Relaxed structures from a DFT study of an N dangling bond (backed by three Ga) near the interface of HfO2 on GaN(0001)

They can include metastable forms and reference structures, such as a clean host or a free molecule. Learned potentials proposed many of the starting structures, and made any amorphous part.

A reaction's end (Ga75H5Hf36N75O73, net moment 1 μB), relaxed in HSE06:
264
Lattice="11.4785 0 0 -0.4415 11.47 0 0.3635 -0.1144 23.3649" pbc="T T T"
N 5.814 3.383 0.04
N 6.681 0.363 0.118
N 2.566 3.953 0.109
N 1.814 7.012 0.144
N 10.232 7.855 0.122
N 0.969 10.243 0.131
N 0.556 1.579 0.199
N 10.947 4.715 0.185
N 4.874 6.39 0.158
N 6.973 8.628 0.229
N 4.129 9.323 0.231
N 3.648 0.971 0.349
N 8.91 2.519 0.345
N 7.992 5.655 0.35
N 9.31 10.888 0.389
Ga 4.374 4.565 0.689
Ga 0.541 8.421 0.724
Ga 7.527 3.826 0.833
Ga 1.263 5.248 0.8
Ga 8.793 9.049 0.761
Ga 2.768 10.586 0.765
Ga 8.421 0.713 0.897
Ga 5.377 1.618 0.852
Ga 2.238 2.192 0.903
Ga 10.752 2.904 0.856
Ga 9.812 6.106 0.882
Ga 3.519 7.587 0.909
Ga 5.796 10.037 0.878
Ga 6.607 6.868 0.975
Ga -0.353 11.364 1.001
N 4.438 4.555 2.707
N 0.498 8.377 2.725
N 8.441 0.724 2.829
N 5.366 1.531 2.792
N 2.255 2.242 2.837
N 10.666 2.988 2.811
N 7.563 3.803 2.79
N 1.345 5.299 2.766
N 9.77 6.085 2.82
N 3.556 7.602 2.834
N 8.864 9.111 2.757
N 5.802 9.953 2.826
N 2.716 10.655 2.764
N 6.649 6.844 2.879
N -0.391 11.401 2.902
Ga 3.598 0.965 3.407
Ga 8.888 2.515 3.434
Ga 5.779 3.32 3.406
Ga 2.691 4.045 3.4
Ga 11.08 4.784 3.435
Ga 4.871 6.315 3.434
Ga 1.78 7.086 3.413
Ga 10.214 7.881 3.411
Ga 7.112 8.649 3.442
Ga 4.032 9.398 3.418
Ga 0.97 10.127 3.434
Ga 9.302 10.883 3.448
Ga 6.675 0.251 3.459
Ga 0.495 1.729 3.479
Ga 8.005 5.579 3.458
N 6.684 0.224 5.393
N 3.594 0.976 5.359
N 0.489 1.747 5.415
N 8.891 2.512 5.392
N 5.794 3.295 5.358
N 2.698 4.051 5.361
N 11.084 4.802 5.393
N 8.004 5.581 5.403
N 4.899 6.338 5.381
N 1.801 7.095 5.374
N 10.207 7.872 5.376
N 7.121 8.635 5.393
N 4.034 9.388 5.373
N 0.944 10.143 5.388
N 9.318 10.907 5.394
Ga 8.451 0.721 6.024
Ga 5.359 1.501 5.981
Ga 2.27 2.257 5.983
Ga 10.652 3.028 6.046
Ga 7.564 3.791 6.006
Ga 4.465 4.559 5.996
Ga 1.371 5.316 6.017
Ga 9.774 6.091 6.026
Ga 6.665 6.856 6.021
Ga 3.57 7.611 6.006
Ga 0.486 8.367 6.029
Ga 8.882 9.132 6.043
Ga 5.794 9.904 6.015
Ga 2.713 10.66 5.998
Ga 11.088 11.421 6.008
N 5.379 1.485 7.915
N 2.275 2.259 7.926
N 4.481 4.561 7.935
N 2.711 10.662 7.942
N 11.53 -0.029 7.957
N 8.46 0.711 7.974
N 10.663 3.038 8.015
N 7.577 3.787 7.955
N 1.376 5.321 7.981
N 9.772 6.091 7.986
N 6.668 6.863 7.979
N 3.572 7.613 7.966
N 0.48 8.37 7.984
N 8.885 9.143 7.996
N 5.795 9.899 7.959
Ga 3.614 0.985 8.527
Ga 5.797 3.266 8.536
Ga 2.724 4.037 8.549
Ga 6.684 0.204 8.587
Ga 0.527 1.74 8.589
Ga 8.883 2.491 8.586
Ga 11.092 4.839 8.646
Ga 7.997 5.584 8.588
Ga 4.898 6.342 8.6
Ga 1.814 7.109 8.612
Ga 7.118 8.651 8.643
Ga 4.037 9.396 8.597
Ga 0.937 10.171 8.564
Ga 9.347 10.917 8.644
Ga 10.19 7.87 8.655
N 3.643 0.989 10.443
N 6.697 0.191 10.529
N 5.805 3.249 10.457
N 2.765 4.026 10.483
N 7.977 5.578 10.535
N 4.029 9.406 10.548
N 0.934 10.188 10.494
N 0.561 1.757 10.558
N 8.885 2.471 10.554
N 4.875 6.345 10.562
N 1.795 7.109 10.591
N 10.184 7.871 10.611
N 7.111 8.67 10.593
N 9.374 10.927 10.606
N 11.107 4.854 10.655
Ga 7.54 3.774 11.044
Ga 5.391 1.484 11.144
Ga 2.373 2.248 11.099
Ga 10.669 3.023 11.053
Ga 4.523 4.521 11.134
Ga 1.478 5.271 11.146
Ga 6.664 6.885 11.14
Ga 0.466 8.442 11.117
Ga 2.706 10.706 11.075
Ga 11.579 -0.028 11.24
Ga 8.435 0.657 11.17
Ga 3.564 7.647 11.187
Ga 9.698 6.112 11.301
Ga 8.875 9.151 11.344
Ga 5.766 9.934 11.272
O 5.367 1.293 12.942
O 10.592 2.805 12.9
O 7.512 3.672 12.906
O 2.126 5.295 12.936
H 8.858 9.246 12.898
O 2.523 11.005 12.86
O 2.531 2.324 12.974
O 4.835 4.251 12.957
O 6.417 6.888 12.98
O 0.638 8.633 12.985
O 0.353 0.087 13.103
O 8.296 0.6 13.096
O 9.241 6.239 13.076
O 3.403 7.872 13.067
O 5.641 9.928 13.131
Hf 0.714 1.954 13.934
Hf 8.818 2.454 13.873
Hf 1.555 7.056 13.879
Hf 3.917 0.854 14.135
Hf 6.497 5.116 14.082
Hf 5.143 8.04 14.177
Hf 1.229 10.211 14.311
Hf 3.409 4.385 14.377
O 11.465 5.979 14.648
O 4.756 6.057 14.638
Hf 6.886 11.053 14.641
O 6.835 8.975 14.947
O 1.533 3.485 15.038
O 8.938 4.119 15.011
Hf 9.471 6.169 15.001
O 1.859 0.862 15.159
O 3.055 10.512 15.183
O 10.44 1.821 15.286
O 2.444 5.965 15.415
O 5.58 0.412 15.518
O 7.775 1.731 15.519
O 3.984 2.532 15.454
O 1.46 8.308 15.463
O 7.476 6.331 15.601
O 11.307 10.176 15.744
O 6.014 4.117 15.767
O 8.538 10.694 15.862
O 4.266 8.413 16.086
Hf 0.74 4.911 16.281
O 9.708 7.892 16.265
Hf 10.708 0.187 16.626
Hf 7.826 8.785 16.643
Hf 6.046 2.248 16.664
Hf 9.402 3.138 16.836
O 10.083 5.182 16.828
Hf 4.195 10.422 16.833
Hf 2.486 2.186 17.007
Hf 2.974 7.157 17
O 6.234 10.159 17.068
Hf 0.02 8.649 17.163
O 11.526 3.338 17.281
O 2.502 4.33 17.261
O 4.646 5.916 17.332
Hf 6.667 5.488 17.419
O 0.694 6.582 17.473
O 0.901 1.055 17.578
O 7.569 3.491 17.566
O 3.567 0.55 17.733
O 6.803 7.529 17.91
O 2.033 8.893 17.877
O 9.811 1.478 18.002
O 4.486 2.841 18.116
O 10.559 10.244 18.106
O 6.14 0.89 18.286
O 8.172 9.499 18.637
O 8.429 5.929 18.702
Hf 10.398 5.918 18.723
Hf 3.849 4.724 18.771
O 4.395 9.814 18.803
Hf 11.564 2.252 19.088
O 2.964 6.667 19.082
O 10.606 7.886 19.075
Hf 6.373 10.515 19.109
O 2.093 2.865 19.272
O 5.884 4.887 19.285
O 10.448 4.002 19.449
Hf 4.471 1.207 19.562
Hf 7.812 7.612 19.748
Hf 2.852 8.914 19.731
Hf 9.624 10.482 19.887
O 11.447 0.53 20.178
O 8.316 0.066 20.257
O 6.362 8.904 20.451
O 2.275 10.61 20.459
O 5.732 0.018 20.688
O 5.783 2.513 20.65
O 1.311 7.91 20.848
O 3.671 4.695 20.867
O 9.994 6.127 20.902
O 8.999 8.76 20.952
O 1.041 5.118 21.144
O 3.018 1.488 21.236
O 0.238 2.724 21.234
Hf 6.46 4.359 21.15
O 6.88 6.469 21.224
O 3.948 7.874 21.157
O 8.295 3.705 21.339
Hf 10.825 7.949 21.338
O 11.058 9.96 21.341
Hf 2.176 3.309 21.392
Hf 2.527 6.417 21.41
Hf 7.169 1.204 21.517
Hf 10.413 4.241 21.49
Hf 1.392 -0.012 21.59
Hf 5.719 8.002 22.095
H 3.962 0.953 22.696
H 9.244 2.189 22.694
H 8.295 5.704 22.711
H 9.731 10.81 22.741

A reaction's end (Ga75H3Hf36N75O73, net moment 1 μB), relaxed in HSE06:
262
Lattice="11.4785 0 0 -0.4415 11.47 0 0.3635 -0.1144 23.3649" pbc="T T T"
N 6.719 0.419 0.083
N 8.956 2.605 0.086
N 5.78 3.37 0.084
N 2.571 3.971 0.115
N 4.893 6.38 0.122
N 1.838 7.019 0.143
N 10.257 7.857 0.096
N 1.002 10.246 0.122
N 0.573 1.583 0.193
N 10.983 4.715 0.155
N 6.996 8.628 0.203
N 4.17 9.34 0.22
N 8.011 5.634 0.273
N 3.67 0.973 0.37
N 9.335 10.912 0.468
Ga 4.375 4.565 0.72
Ga 0.558 8.424 0.703
Ga 8.819 9.053 0.685
Ga 8.48 0.855 0.77
Ga 10.739 2.905 0.826
Ga 7.547 3.786 0.78
Ga 1.266 5.257 0.801
Ga 9.839 6.098 0.828
Ga 5.845 10.074 0.843
Ga 2.803 10.591 0.769
Ga 5.392 1.622 0.875
Ga 2.251 2.197 0.9
Ga 6.63 6.855 0.944
Ga 3.556 7.602 0.893
Ga -0.312 11.381 0.998
N 8.471 0.763 2.75
N 4.448 4.572 2.72
N 0.518 8.389 2.708
N 8.887 9.132 2.712
N 5.383 1.538 2.806
N 2.274 2.256 2.835
N 10.683 3 2.793
N 7.579 3.813 2.753
N 1.361 5.314 2.764
N 9.781 6.098 2.781
N 6.668 6.854 2.847
N 3.581 7.617 2.82
N 5.831 9.974 2.796
N 2.736 10.663 2.763
N -0.36 11.414 2.898
Ga 6.715 0.27 3.427
Ga 3.613 0.975 3.409
Ga 8.907 2.536 3.408
Ga 5.8 3.333 3.394
Ga 2.701 4.057 3.404
Ga 11.089 4.799 3.413
Ga 8.023 5.586 3.428
Ga 4.892 6.332 3.428
Ga 1.8 7.101 3.4
Ga 10.23 7.893 3.377
Ga 7.136 8.664 3.405
Ga 4.063 9.415 3.404
Ga 0.991 10.133 3.429
Ga 9.316 10.91 3.402
Ga 0.511 1.748 3.468
N 5.809 3.309 5.35
N 6.707 0.237 5.369
N 3.607 0.987 5.36
N 0.503 1.76 5.407
N 8.903 2.526 5.373
N 2.71 4.063 5.364
N 11.095 4.816 5.377
N 8.016 5.591 5.379
N 4.914 6.352 5.374
N 1.817 7.109 5.364
N 10.22 7.884 5.35
N 7.137 8.647 5.363
N 4.052 9.402 5.362
N 0.96 10.155 5.383
N 9.329 10.924 5.361
Ga 8.468 0.736 6.01
Ga 5.377 1.51 5.968
Ga 2.281 2.267 5.983
Ga 10.663 3.041 6.032
Ga 7.578 3.803 5.994
Ga 4.479 4.571 5.991
Ga 1.38 5.33 6.007
Ga 9.783 6.105 6.007
Ga 6.683 6.869 6.003
Ga 3.585 7.626 5.997
Ga 0.497 8.378 6.016
Ga 8.896 9.149 6.017
Ga 5.814 9.918 5.997
Ga 2.728 10.672 5.997
Ga 11.098 11.433 5.993
N 11.539 -0.018 7.947
N 5.386 1.494 7.909
N 2.282 2.268 7.928
N 7.587 3.799 7.946
N 4.49 4.57 7.934
N 5.805 9.91 7.947
N 2.72 10.676 7.944
N 8.469 0.723 7.964
N 10.672 3.046 8.005
N 1.382 5.332 7.975
N 9.778 6.102 7.972
N 6.678 6.873 7.965
N 3.581 7.625 7.96
N 0.488 8.382 7.974
N 8.894 9.155 7.976
Ga 3.621 1 8.536
Ga 5.808 3.273 8.532
Ga 2.729 4.047 8.544
Ga 6.693 0.215 8.581
Ga 0.534 1.749 8.59
Ga 8.893 2.504 8.579
Ga 11.095 4.846 8.635
Ga 8.004 5.595 8.581
Ga 4.907 6.355 8.591
Ga 1.821 7.12 8.605
Ga 10.197 7.881 8.641
Ga 7.128 8.661 8.629
Ga 4.046 9.408 8.592
Ga 0.943 10.182 8.561
Ga 9.356 10.927 8.634
N 6.699 0.201 10.526
N 3.642 1.009 10.461
N 5.814 3.253 10.458
N 2.761 4.037 10.481
N 7.979 5.588 10.531
N 4.029 9.416 10.548
N 0.936 10.198 10.496
N 0.565 1.763 10.564
N 8.891 2.483 10.55
N 11.103 4.856 10.646
N 4.879 6.355 10.558
N 1.798 7.118 10.588
N 10.188 7.881 10.599
N 7.115 8.676 10.582
N 9.379 10.935 10.598
Ga 7.548 3.784 11.049
Ga 2.367 2.267 11.124
Ga 10.673 3.027 11.067
Ga 4.524 4.527 11.113
Ga 1.466 5.281 11.131
Ga 6.667 6.893 11.142
Ga 0.469 8.45 11.118
Ga 2.706 10.718 11.083
Ga 8.442 0.668 11.16
Ga 5.395 1.49 11.159
Ga 3.565 7.656 11.188
Ga 11.58 -0.02 11.251
Ga 9.702 6.122 11.294
Ga 8.879 9.159 11.333
Ga 5.772 9.938 11.262
O 10.594 2.787 12.916
O 7.512 3.682 12.919
O 4.79 4.223 12.94
O 2.051 5.274 12.944
H 8.853 9.252 12.888
O 2.497 11.028 12.865
O 5.363 1.269 12.96
O 2.492 2.395 13.019
O 6.404 6.893 12.984
O 0.632 8.631 12.992
O 0.329 0.084 13.123
O 8.306 0.611 13.081
O 9.267 6.247 13.068
O 3.392 7.867 13.073
O 5.648 9.919 13.123
Hf 8.811 2.47 13.895
Hf 1.534 7.054 13.894
Hf 0.688 1.933 13.986
Hf 6.426 5.096 14.082
Hf 3.912 0.827 14.165
Hf 5.139 8.038 14.182
Hf 3.333 4.346 14.331
Hf 1.222 10.206 14.34
O 4.698 6.035 14.608
Hf 6.872 11.09 14.607
O 11.44 5.997 14.691
O 8.993 4.099 15.043
Hf 9.429 6.195 15.005
O 6.806 9.016 14.989
O 1.875 0.812 15.148
O 1.475 3.418 15.2
O 3.076 10.462 15.168
O 10.456 1.837 15.364
O 3.969 2.534 15.447
O 2.414 5.917 15.425
O 5.565 0.385 15.545
O 7.734 1.709 15.489
O 1.446 8.291 15.475
O 7.431 6.286 15.551
O 6.018 4.091 15.773
O 11.327 10.173 15.814
O 8.532 10.747 15.871
O 4.281 8.386 16.107
O 9.682 7.952 16.227
Hf 0.695 4.96 16.33
Hf 10.708 0.184 16.692
Hf 6.015 2.225 16.694
Hf 7.837 8.886 16.668
Hf 9.379 3.151 16.892
O 9.976 5.275 16.856
Hf 4.187 10.392 16.858
Hf 2.526 2.22 17.036
Hf 2.975 7.133 17.003
Hf -0.012 8.594 17.184
O 6.223 10.166 17.155
O 4.651 5.867 17.312
O 2.426 4.349 17.362
Hf 6.677 5.462 17.406
O 0.84 1.224 17.545
O 0.733 6.607 17.5
O 7.544 3.453 17.564
O 11.372 3.631 17.631
O 3.545 0.524 17.706
O 6.918 7.501 17.882
O 2.054 8.902 17.865
O 9.804 1.458 18.036
O 4.427 2.834 18.093
O 10.611 10.205 18.206
O 6.109 0.926 18.348
O 8.189 9.582 18.686
Hf 3.828 4.738 18.796
O 8.409 5.796 18.829
Hf 10.374 5.616 18.866
O 4.406 9.856 18.855
O 3.068 6.722 19.071
O 10.444 7.644 19.119
Hf 11.53 2.264 19.196
O 5.869 4.848 19.238
Hf 6.366 10.574 19.175
O 2.147 2.721 19.328
Hf 4.325 1.166 19.609
O 10.072 3.717 19.656
Hf 7.895 7.592 19.708
Hf 2.845 8.927 19.72
Hf 9.63 10.483 19.991
O 11.398 0.562 20.306
O 8.345 0.173 20.437
O 6.423 8.913 20.435
O 2.305 10.695 20.372
O 5.703 0.072 20.74
O 5.543 2.515 20.689
O 1.37 5.108 20.758
O 1.347 7.888 20.851
O 3.911 4.708 20.953
O 9.029 8.723 20.996
Hf 6.159 4.414 21.145
O 10.074 5.892 21.074
O 3.992 7.925 21.134
O 6.881 6.461 21.178
O 2.954 1.47 21.335
O 11.684 2.844 21.294
O 7.93 3.412 21.282
Hf 10.837 7.83 21.294
O 11.137 9.867 21.284
Hf 2.15 3.336 21.434
Hf 2.635 6.437 21.43
Hf 7.081 1.346 21.498
Hf 1.419 -0.058 21.625
Hf 10.001 3.92 21.68
Hf 5.772 8.021 22.065
H 8.274 5.755 22.648
H 3.975 0.962 22.718

A reaction's end (Ga75H5Hf36N75O73, net moment 1 μB), relaxed in r2SCAN:
264
Lattice="11.4785 0 0 -0.4415 11.47 0 0.3635 -0.1144 23.3649" pbc="T T T"
N 6.729 0.428 0.069
N 5.761 3.401 0.088
N 2.561 3.986 0.111
N 10.975 4.734 0.14
N 4.889 6.389 0.116
N 1.836 7.034 0.137
N 10.253 7.875 0.093
N 0.997 10.259 0.107
N 0.579 1.6 0.173
N 8.951 2.62 0.205
N 7.002 8.646 0.201
N 4.163 9.353 0.203
N 8.007 5.653 0.279
N 9.329 10.935 0.333
N 3.67 0.984 0.351
Ga 4.358 4.583 0.729
Ga 0.556 8.436 0.7
Ga 8.821 9.08 0.717
Ga 8.466 0.815 0.835
Ga 5.396 1.635 0.847
Ga 10.777 2.932 0.825
Ga 7.506 3.829 0.797
Ga 1.26 5.274 0.796
Ga 9.834 6.115 0.829
Ga 5.836 10.085 0.835
Ga 2.799 10.602 0.758
Ga 2.256 2.21 0.891
Ga 6.625 6.877 0.945
Ga 3.554 7.616 0.884
Ga -0.333 11.395 0.977
N 4.438 4.582 2.726
N 0.512 8.398 2.705
N 8.882 9.139 2.722
N 8.465 0.76 2.781
N 5.38 1.544 2.79
N 2.269 2.262 2.828
N 10.682 3.008 2.792
N 7.57 3.823 2.763
N 1.354 5.324 2.762
N 9.775 6.105 2.783
N 6.662 6.863 2.849
N 3.576 7.627 2.814
N 5.824 9.981 2.793
N 2.729 10.672 2.753
N -0.375 11.42 2.877
Ga 6.702 0.275 3.437
Ga 3.611 0.983 3.402
Ga 8.903 2.542 3.412
Ga 5.788 3.337 3.396
Ga 2.691 4.064 3.405
Ga 11.084 4.809 3.418
Ga 8.017 5.598 3.434
Ga 4.885 6.341 3.431
Ga 1.795 7.111 3.399
Ga 10.224 7.899 3.384
Ga 7.13 8.673 3.412
Ga 4.055 9.423 3.402
Ga 0.982 10.144 3.422
Ga 9.314 10.91 3.42
Ga 0.507 1.749 3.466
N 6.699 0.24 5.377
N 3.602 0.991 5.356
N 0.497 1.761 5.405
N 8.899 2.53 5.375
N 5.802 3.311 5.351
N 2.702 4.066 5.365
N 11.089 4.819 5.38
N 8.01 5.596 5.385
N 4.908 6.357 5.377
N 1.811 7.113 5.364
N 10.214 7.887 5.356
N 7.131 8.652 5.37
N 4.046 9.406 5.361
N 0.952 10.16 5.379
N 9.326 10.926 5.373
Ga 8.462 0.739 6.016
Ga 5.369 1.513 5.974
Ga 2.276 2.269 5.984
Ga 10.658 3.043 6.037
Ga 7.572 3.806 5.998
Ga 4.472 4.575 5.992
Ga 1.375 5.334 6.012
Ga 9.778 6.108 6.016
Ga 6.676 6.874 6.012
Ga 3.579 7.63 6.001
Ga 0.492 8.383 6.02
Ga 8.89 9.15 6.029
Ga 5.806 9.921 6.005
Ga 2.721 10.676 5.996
Ga 11.094 11.437 6.003
N 5.381 1.493 7.913
N 2.277 2.268 7.929
N 7.583 3.797 7.949
N 4.485 4.572 7.934
N 2.714 10.675 7.944
N 11.533 -0.018 7.956
N 8.464 0.722 7.97
N 10.667 3.046 8.011
N 1.377 5.331 7.98
N 9.773 6.102 7.98
N 6.673 6.875 7.973
N 3.575 7.625 7.964
N 0.482 8.381 7.979
N 8.889 9.155 7.987
N 5.8 9.911 7.955
Ga 3.616 0.998 8.538
Ga 5.803 3.274 8.535
Ga 2.726 4.046 8.55
Ga 6.688 0.215 8.591
Ga 0.53 1.749 8.601
Ga 8.888 2.502 8.589
Ga 11.091 4.846 8.645
Ga 7.998 5.593 8.587
Ga 4.902 6.354 8.598
Ga 1.815 7.119 8.612
Ga 7.122 8.662 8.644
Ga 4.041 9.408 8.598
Ga 0.938 10.18 8.568
Ga 9.349 10.927 8.647
Ga 10.191 7.88 8.653
N 6.695 0.199 10.537
N 3.639 1.003 10.46
N 5.809 3.254 10.459
N 2.763 4.032 10.486
N 7.973 5.582 10.536
N 0.93 10.192 10.502
N 0.561 1.761 10.576
N 8.888 2.476 10.56
N 4.875 6.353 10.565
N 1.793 7.113 10.597
N 10.179 7.876 10.613
N 7.111 8.678 10.598
N 4.026 9.413 10.553
N 9.371 10.93 10.613
N 11.1 4.854 10.658
Ga 2.369 2.262 11.13
Ga 10.667 3.025 11.08
Ga 7.543 3.778 11.054
Ga 4.524 4.526 11.129
Ga 1.467 5.272 11.143
Ga 6.664 6.891 11.147
Ga 0.461 8.445 11.126
Ga 2.703 10.714 11.084
Ga 8.434 0.663 11.183
Ga 5.39 1.492 11.158
Ga 3.562 7.653 11.193
Ga 11.574 -0.026 11.259
Ga 9.694 6.114 11.304
Ga 5.763 9.94 11.282
Ga 8.873 9.155 11.358
O 10.588 2.797 12.931
O 7.506 3.659 12.919
O 2.08 5.259 12.947
H 8.856 9.242 12.908
O 2.502 11.02 12.866
O 5.357 1.293 12.959
O 2.511 2.375 13.02
O 4.819 4.225 12.952
O 6.408 6.889 12.988
O 0.62 8.623 12.998
O 0.329 0.074 13.129
O 8.295 0.598 13.11
O 9.226 6.222 13.075
O 3.385 7.863 13.077
O 5.619 9.928 13.139
Hf 8.808 2.457 13.908
Hf 1.536 7.038 13.883
Hf 0.698 1.927 13.98
Hf 6.466 5.1 14.09
Hf 3.919 0.826 14.161
Hf 5.134 8.032 14.182
Hf 1.23 10.19 14.337
Hf 3.367 4.343 14.352
O 4.718 6.029 14.623
O 11.439 5.969 14.663
Hf 6.887 11.061 14.658
O 6.831 8.98 14.948
Hf 9.436 6.176 15.011
O 8.92 4.105 15.053
O 1.876 0.807 15.159
O 1.491 3.411 15.174
O 3.081 10.446 15.17
O 10.459 1.836 15.358
O 2.421 5.915 15.418
O 5.565 0.394 15.539
O 7.761 1.701 15.54
O 3.983 2.528 15.462
O 1.456 8.271 15.474
O 7.441 6.342 15.594
O 6.036 4.094 15.775
O 11.329 10.156 15.793
O 8.557 10.695 15.867
O 4.295 8.373 16.111
O 9.706 7.923 16.227
Hf 0.701 4.929 16.31
Hf 7.828 8.78 16.638
Hf 10.708 0.171 16.663
Hf 6.008 2.22 16.696
O 9.995 5.246 16.842
Hf 4.199 10.391 16.848
Hf 9.358 3.13 16.904
Hf 2.52 2.194 17.047
Hf 2.987 7.118 16.997
O 6.253 10.16 17.082
Hf 0.009 8.586 17.177
O 2.442 4.333 17.333
O 4.646 5.845 17.304
Hf 6.67 5.456 17.426
O 0.723 6.574 17.502
O 0.849 1.183 17.556
O 7.532 3.448 17.601
O 11.392 3.57 17.572
O 3.553 0.504 17.723
O 6.856 7.498 17.919
O 2.057 8.891 17.861
O 9.795 1.43 18.03
O 4.428 2.812 18.12
O 10.65 10.203 18.18
O 6.129 0.896 18.32
O 8.222 9.521 18.634
Hf 3.819 4.714 18.796
Hf 10.414 5.652 18.827
O 8.436 5.824 18.778
O 4.44 9.812 18.826
O 3.059 6.703 19.068
O 10.488 7.673 19.11
Hf 6.408 10.539 19.122
Hf 11.52 2.261 19.184
O 2.083 2.79 19.322
O 5.859 4.857 19.258
Hf 4.381 1.12 19.633
O 10.078 3.75 19.604
Hf 7.911 7.58 19.715
Hf 2.869 8.913 19.707
Hf 9.662 10.461 19.926
O 8.357 0.11 20.311
O 11.427 0.552 20.291
O 6.449 8.918 20.432
O 2.379 10.702 20.374
O 5.756 0.032 20.721
O 5.608 2.491 20.683
O 1.316 5.143 20.788
O 3.876 4.685 20.949
O 1.368 7.908 20.852
O 10.044 5.922 21.044
O 9.05 8.736 20.988
O 4.014 7.909 21.113
Hf 6.135 4.413 21.176
O 6.888 6.461 21.18
O 11.172 9.866 21.25
O 2.968 1.501 21.294
O 11.648 2.848 21.285
O 7.942 3.516 21.308
Hf 10.858 7.836 21.295
Hf 2.112 3.346 21.426
Hf 2.637 6.435 21.431
Hf 7.182 1.322 21.453
Hf 1.456 -0.061 21.599
Hf 9.987 3.965 21.632
Hf 5.784 8.032 22.053
H 9.186 1.735 22.182
H 8.259 5.759 22.649
H 3.986 0.973 22.698
H 9.768 10.851 22.684
